Relaxed structures from a DFT study of OH adsorbed on Mo(110) precovered with 8.9 Cl per nm²

They can include metastable forms and reference structures, such as a clean host or a free molecule. Learned potentials proposed many of the starting structures, and made any amorphous part.

A slab (Cl10HMo64O), relaxed in rev-vdW-DF2 with the first 32 atoms held:
76
Lattice="10.9074 0 0 -3.6358 10.2836 0 0 0 22.5" pbc="T T F"
Mo 0 0 6
Mo 2.727 0 6
Mo 5.454 0 6
Mo 8.181 0 6
Mo -0.909 2.571 6
Mo 1.818 2.571 6
Mo 4.545 2.571 6
Mo 7.272 2.571 6
Mo -1.818 5.142 6
Mo 0.909 5.142 6
Mo 3.636 5.142 6
Mo 6.363 5.142 6
Mo -2.727 7.713 6
Mo 0 7.713 6
Mo 2.727 7.713 6
Mo 5.454 7.713 6
Mo 0.909 1.285 8.226
Mo 3.636 1.285 8.226
Mo 6.363 1.285 8.226
Mo 9.089 1.285 8.226
Mo 0 3.856 8.226
Mo 2.727 3.856 8.226
Mo 5.454 3.856 8.226
Mo 8.181 3.856 8.226
Mo -0.909 6.427 8.226
Mo 1.818 6.427 8.226
Mo 4.545 6.427 8.226
Mo 7.272 6.427 8.226
Mo -1.818 8.998 8.226
Mo 0.909 8.998 8.226
Mo 3.636 8.998 8.226
Mo 6.363 8.998 8.226
Mo 5.479 0.018 10.374
Mo 7.266 2.584 10.432
Mo 9.086 5.126 10.379
Mo 0.899 5.151 10.432
Mo 0.008 7.721 10.432
Mo -0.899 2.557 10.452
Mo 1.812 2.578 10.511
Mo 4.546 2.583 10.49
Mo 3.627 5.142 10.52
Mo 6.368 5.136 10.487
Mo -2.709 7.685 10.45
Mo 2.708 7.735 10.502
Mo 5.444 7.72 10.515
Mo -3.604 10.269 10.482
Mo -0.92 10.264 10.459
Mo 4.547 10.278 10.459
Mo 9.16 1.295 12.542
Mo 8.188 3.911 12.54
Mo -1.045 6.268 12.534
Mo 1.029 9.239 12.539
Mo 6.447 1.226 12.602
Mo 3.659 1.335 12.58
Mo 4.503 6.425 12.571
Mo 6.467 8.896 12.617
Mo 0.93 1.211 12.713
Mo 0.052 3.805 12.702
Mo 2.675 3.87 12.659
Mo 1.647 6.405 12.703
Mo -1.758 8.986 12.673
Mo 7.184 6.431 12.758
Mo 5.456 3.845 12.858
Mo 3.782 9.12 12.879
O 3.18 7.306 13.947
Cl 0.026 7.737 14.287
Cl 7.043 2.771 14.5
Cl -0.53 2.182 14.573
Cl 3.861 2.798 14.595
Cl 8.689 5.56 14.62
Cl 2.22 10.055 14.646
Cl 1.424 4.809 14.685
Cl 5.576 5.689 14.673
Cl 1.759 0.02 14.783
Cl 5.412 9.216 14.824
H 3.336 7.176 14.906

A slab (Cl10HMo64O), relaxed in rev-vdW-DF2 with the first 32 atoms held:
76
Lattice="10.9074 0 0 -3.6358 10.2836 0 0 0 22.5" pbc="T T F"
Mo 0 0 6
Mo 2.727 0 6
Mo 5.454 0 6
Mo 8.181 0 6
Mo -0.909 2.571 6
Mo 1.818 2.571 6
Mo 4.545 2.571 6
Mo 7.272 2.571 6
Mo -1.818 5.142 6
Mo 0.909 5.142 6
Mo 3.636 5.142 6
Mo 6.363 5.142 6
Mo -2.727 7.713 6
Mo 0 7.713 6
Mo 2.727 7.713 6
Mo 5.454 7.713 6
Mo 0.909 1.285 8.226
Mo 3.636 1.285 8.226
Mo 6.363 1.285 8.226
Mo 9.089 1.285 8.226
Mo 0 3.856 8.226
Mo 2.727 3.856 8.226
Mo 5.454 3.856 8.226
Mo 8.181 3.856 8.226
Mo -0.909 6.427 8.226
Mo 1.818 6.427 8.226
Mo 4.545 6.427 8.226
Mo 7.272 6.427 8.226
Mo -1.818 8.998 8.226
Mo 0.909 8.998 8.226
Mo 3.636 8.998 8.226
Mo 6.363 8.998 8.226
Mo 4.574 2.573 10.366
Mo 6.363 5.146 10.44
Mo -0.004 7.715 10.433
Mo 8.183 7.684 10.385
Mo -0.89 10.264 10.421
Mo 5.449 0.012 10.5
Mo 8.139 0.035 10.476
Mo -0.899 2.567 10.508
Mo 1.788 2.577 10.474
Mo 7.278 2.559 10.476
Mo -1.802 5.126 10.459
Mo 0.903 5.155 10.512
Mo 3.635 5.166 10.453
Mo 2.703 7.736 10.506
Mo 5.453 7.704 10.479
Mo 7.256 10.282 10.488
Mo 3.715 1.489 12.549
Mo 2.787 3.844 12.525
Mo 8.253 3.919 12.539
Mo 1.024 1.21 12.563
Mo 5.449 3.837 12.592
Mo 7.295 6.541 12.62
Mo -1.969 8.799 12.575
Mo 3.625 8.965 12.623
Mo 6.222 9.099 12.611
Mo -0.901 6.372 12.691
Mo 1.779 6.377 12.678
Mo 4.515 6.467 12.684
Mo 0.697 8.91 12.689
Mo 9.153 1.253 12.778
Mo 6.484 1.442 12.846
Mo 0.015 3.831 12.928
O 2.215 9.892 13.871
Cl 2.69 0.028 14.301
Cl 5.981 5.376 14.451
Cl -0.044 1.94 14.62
Cl 4.883 2.338 14.626
Cl 1.87 4.559 14.643
Cl -1.533 4.824 14.648
Cl 7.477 8.255 14.589
Cl 0.564 7.407 14.698
Cl 4.017 7.783 14.812
H 2.35 9.766 14.836
Cl 7.867 1.416 14.917

A slab (Cl10HMo64O), relaxed in rev-vdW-DF2 with the first 32 atoms held:
76
Lattice="10.9074 0 0 -3.6358 10.2836 0 0 0 22.5" pbc="T T F"
Mo 0 0 6
Mo 2.727 0 6
Mo 5.454 0 6
Mo 8.181 0 6
Mo -0.909 2.571 6
Mo 1.818 2.571 6
Mo 4.545 2.571 6
Mo 7.272 2.571 6
Mo -1.818 5.142 6
Mo 0.909 5.142 6
Mo 3.636 5.142 6
Mo 6.363 5.142 6
Mo -2.727 7.713 6
Mo 0 7.713 6
Mo 2.727 7.713 6
Mo 5.454 7.713 6
Mo 0.909 1.285 8.226
Mo 3.636 1.285 8.226
Mo 6.363 1.285 8.226
Mo 9.089 1.285 8.226
Mo 0 3.856 8.226
Mo 2.727 3.856 8.226
Mo 5.454 3.856 8.226
Mo 8.181 3.856 8.226
Mo -0.909 6.427 8.226
Mo 1.818 6.427 8.226
Mo 4.545 6.427 8.226
Mo 7.272 6.427 8.226
Mo -1.818 8.998 8.226
Mo 0.909 8.998 8.226
Mo 3.636 8.998 8.226
Mo 6.363 8.998 8.226
Mo 2.716 0.008 10.447
Mo 8.179 0.013 10.382
Mo -0.899 2.564 10.405
Mo 0.896 5.139 10.382
Mo 2.726 7.713 10.439
Mo 0.012 0.013 10.467
Mo 5.435 0.02 10.467
Mo 1.81 2.556 10.467
Mo 4.552 2.581 10.491
Mo 7.251 2.575 10.499
Mo 3.651 5.139 10.465
Mo 6.363 5.141 10.524
Mo 9.078 5.16 10.499
Mo -0.025 7.723 10.467
Mo 5.461 7.699 10.465
Mo 8.174 7.703 10.491
Mo 8.23 3.821 12.54
Mo 2.737 3.935 12.542
Mo 6.292 8.963 12.543
Mo 9.057 1.22 12.637
Mo 0.854 1.324 12.641
Mo 0.051 3.909 12.637
Mo 1.709 6.462 12.566
Mo 3.567 9.089 12.566
Mo 6.376 1.24 12.65
Mo 3.629 1.27 12.672
Mo -0.861 6.43 12.65
Mo -1.805 9.01 12.672
Mo 0.84 9.047 12.693
Mo 5.409 3.862 12.822
Mo 4.595 6.391 12.769
Mo 7.252 6.468 12.822
O 3.12 7.435 13.841
Cl -0.541 2.311 14.514
Cl 7.744 0.272 14.593
Cl 2.065 0.468 14.577
Cl 5.085 1.951 14.608
Cl 7.218 4.537 14.648
Cl 0.507 5.463 14.593
Cl -1.962 7.41 14.608
Cl 3.883 4.745 14.653
Cl 5.91 7.612 14.653
H 2.821 7.646 14.765
Cl 1.048 8.9 15.113

A slab (Cl10HMo64O), relaxed in rev-vdW-DF2 with the first 32 atoms held:
76
Lattice="10.9074 0 0 -3.6358 10.2836 0 0 0 22.5" pbc="T T F"
Mo 0 0 6
Mo 2.727 0 6
Mo 5.454 0 6
Mo 8.181 0 6
Mo -0.909 2.571 6
Mo 1.818 2.571 6
Mo 4.545 2.571 6
Mo 7.272 2.571 6
Mo -1.818 5.142 6
Mo 0.909 5.142 6
Mo 3.636 5.142 6
Mo 6.363 5.142 6
Mo -2.727 7.713 6
Mo 0 7.713 6
Mo 2.727 7.713 6
Mo 5.454 7.713 6
Mo 0.909 1.285 8.226
Mo 3.636 1.285 8.226
Mo 6.363 1.285 8.226
Mo 9.089 1.285 8.226
Mo 0 3.856 8.226
Mo 2.727 3.856 8.226
Mo 5.454 3.856 8.226
Mo 8.181 3.856 8.226
Mo -0.909 6.427 8.226
Mo 1.818 6.427 8.226
Mo 4.545 6.427 8.226
Mo 7.272 6.427 8.226
Mo -1.818 8.998 8.226
Mo 0.909 8.998 8.226
Mo 3.636 8.998 8.226
Mo 6.363 8.998 8.226
Mo 1.806 2.577 10.444
Mo 3.622 5.143 10.356
Mo 2.735 7.72 10.434
Mo 5.423 7.731 10.426
Mo -3.635 10.282 10.359
Mo 8.172 0.002 10.463
Mo -0.893 2.587 10.457
Mo 4.563 2.557 10.48
Mo 7.307 2.551 10.456
Mo -1.798 5.132 10.539
Mo 0.903 5.138 10.475
Mo 6.372 5.126 10.483
Mo 0.005 7.718 10.504
Mo 8.181 7.701 10.471
Mo -0.885 10.26 10.505
Mo 1.843 10.274 10.53
Mo 6.523 9.135 12.534
Mo 0.885 1.105 12.57
Mo 3.636 1.347 12.619
Mo 9.109 1.36 12.589
Mo 5.643 3.749 12.64
Mo 2.906 3.977 12.563
Mo 4.43 6.213 12.566
Mo 1.784 6.443 12.621
Mo 7.171 6.503 12.575
Mo 6.331 1.289 12.741
Mo -0.992 6.377 12.689
Mo 0.913 8.91 12.737
Mo 3.672 8.857 12.708
Mo -1.742 8.961 12.742
Mo 0.129 3.743 12.788
Mo 8.141 3.897 12.762
Cl 5.545 7.628 14.293
O -0.445 8.748 14.35
Cl 1.822 2.588 14.358
Cl 7.788 0.33 14.524
Cl 9.479 2.884 14.621
Cl 4.388 4.631 14.587
Cl 0.465 5.533 14.569
Cl 8.254 5.742 14.618
Cl -3.146 9.909 14.645
Cl 2.32 8.07 14.678
Cl 4.767 1.165 14.821
H -0.435 9.48 15.002

A slab (Cl10HMo64O), relaxed in rev-vdW-DF2 with the first 32 atoms held:
76
Lattice="10.9074 0 0 -3.6358 10.2836 0 0 0 22.5" pbc="T T F"
Mo 0 0 6
Mo 2.727 0 6
Mo 5.454 0 6
Mo 8.181 0 6
Mo -0.909 2.571 6
Mo 1.818 2.571 6
Mo 4.545 2.571 6
Mo 7.272 2.571 6
Mo -1.818 5.142 6
Mo 0.909 5.142 6
Mo 3.636 5.142 6
Mo 6.363 5.142 6
Mo -2.727 7.713 6
Mo 0 7.713 6
Mo 2.727 7.713 6
Mo 5.454 7.713 6
Mo 0.909 1.285 8.226
Mo 3.636 1.285 8.226
Mo 6.363 1.285 8.226
Mo 9.089 1.285 8.226
Mo 0 3.856 8.226
Mo 2.727 3.856 8.226
Mo 5.454 3.856 8.226
Mo 8.181 3.856 8.226
Mo -0.909 6.427 8.226
Mo 1.818 6.427 8.226
Mo 4.545 6.427 8.226
Mo 7.272 6.427 8.226
Mo -1.818 8.998 8.226
Mo 0.909 8.998 8.226
Mo 3.636 8.998 8.226
Mo 6.363 8.998 8.226
Mo 10.876 0.007 10.449
Mo -0.904 2.58 10.432
Mo 7.284 2.565 10.432
Mo 0.919 5.17 10.374
Mo 2.743 7.712 10.433
Mo 4.531 10.276 10.378
Mo 2.703 0.023 10.482
Mo 5.438 0.003 10.452
Mo 1.804 2.554 10.458
Mo 4.554 2.567 10.511
Mo -1.789 5.131 10.501
Mo 3.648 5.146 10.49
Mo 6.367 5.134 10.52
Mo -2.715 7.705 10.515
Mo -0.004 7.712 10.46
Mo 5.447 7.716 10.488
Mo 8.988 1.102 12.533
Mo 0.188 4.049 12.537
Mo 3.689 9.03 12.542
Mo 0.898 9.066 12.544
Mo 2.766 3.891 12.582
Mo 7.285 6.387 12.571
Mo 1.734 6.483 12.599
Mo -1.947 9.064 12.619
Mo 0.878 1.336 12.672
Mo 3.561 1.281 12.711
Mo 6.3 1.319 12.703
Mo 8.214 3.687 12.704
Mo 5.484 3.812 12.658
Mo 6.399 8.918 12.759
Mo 4.534 6.428 12.854
Mo -0.843 6.605 12.879
O 8.555 5.433 13.947
Cl -0.902 2.607 14.286
Cl 2.988 7.566 14.495
Cl 4.957 0.231 14.572
Cl 4.081 4.578 14.594
Cl 0.559 5.444 14.643
Cl 5.069 10.045 14.619
Cl 6.785 2.943 14.685
Cl 6.234 7.155 14.673
Cl 2.164 1.689 14.776
Cl -1.292 8.175 14.824
H 8.382 5.533 14.906

A slab (Cl10Mo64), relaxed in rev-vdW-DF2 with the first 32 atoms held:
74
Lattice="10.9074 0 0 -3.6358 10.2836 0 0 0 22.5" pbc="T T F"
Mo 0 0 6
Mo 2.727 0 6
Mo 5.454 0 6
Mo 8.181 0 6
Mo -0.909 2.571 6
Mo 1.818 2.571 6
Mo 4.545 2.571 6
Mo 7.272 2.571 6
Mo -1.818 5.142 6
Mo 0.909 5.142 6
Mo 3.636 5.142 6
Mo 6.363 5.142 6
Mo -2.727 7.713 6
Mo 0 7.713 6
Mo 2.727 7.713 6
Mo 5.454 7.713 6
Mo 0.909 1.285 8.226
Mo 3.636 1.285 8.226
Mo 6.363 1.285 8.226
Mo 9.089 1.285 8.226
Mo 0 3.856 8.226
Mo 2.727 3.856 8.226
Mo 5.454 3.856 8.226
Mo 8.181 3.856 8.226
Mo -0.909 6.427 8.226
Mo 1.818 6.427 8.226
Mo 4.545 6.427 8.226
Mo 7.272 6.427 8.226
Mo -1.818 8.998 8.226
Mo 0.909 8.998 8.226
Mo 3.636 8.998 8.226
Mo 6.363 8.998 8.226
Mo 10.873 0.006 10.436
Mo -0.905 2.574 10.423
Mo -1.779 5.131 10.431
Mo 0.923 5.153 10.366
Mo 2.736 7.704 10.438
Mo 4.527 10.28 10.369
Mo 2.711 0.014 10.484
Mo 1.799 2.562 10.462
Mo 4.55 2.571 10.524
Mo 7.291 2.578 10.458
Mo 6.355 5.142 10.502
Mo 3.639 5.152 10.495
Mo -2.728 7.715 10.495
Mo -0.003 7.708 10.494
Mo 5.443 7.714 10.511
Mo 1.806 10.278 10.464
Mo 9.016 1.076 12.524
Mo 0.069 4.108 12.537
Mo 2.763 3.829 12.641
Mo 7.405 6.314 12.566
Mo 1.708 6.369 12.587
Mo 0.951 9.045 12.58
Mo -1.958 9.085 12.614
Mo 3.712 9.108 12.565
Mo 0.877 1.339 12.659
Mo 3.586 1.279 12.685
Mo 6.292 1.329 12.709
Mo 5.481 3.848 12.657
Mo 8.213 3.796 12.661
Mo -0.996 6.543 12.825
Mo 4.473 6.463 12.799
Mo 6.41 8.925 12.774
Cl -0.917 2.593 14.262
Cl 2.888 7.62 14.431
Cl 4.908 0.295 14.608
Cl 6.829 3.003 14.622
Cl 4.141 4.677 14.602
Cl 0.422 5.47 14.632
Cl 6.322 7.117 14.586
Cl 5.052 10.008 14.626
Cl 2.227 2.041 14.656
Cl -1.293 8.165 14.769
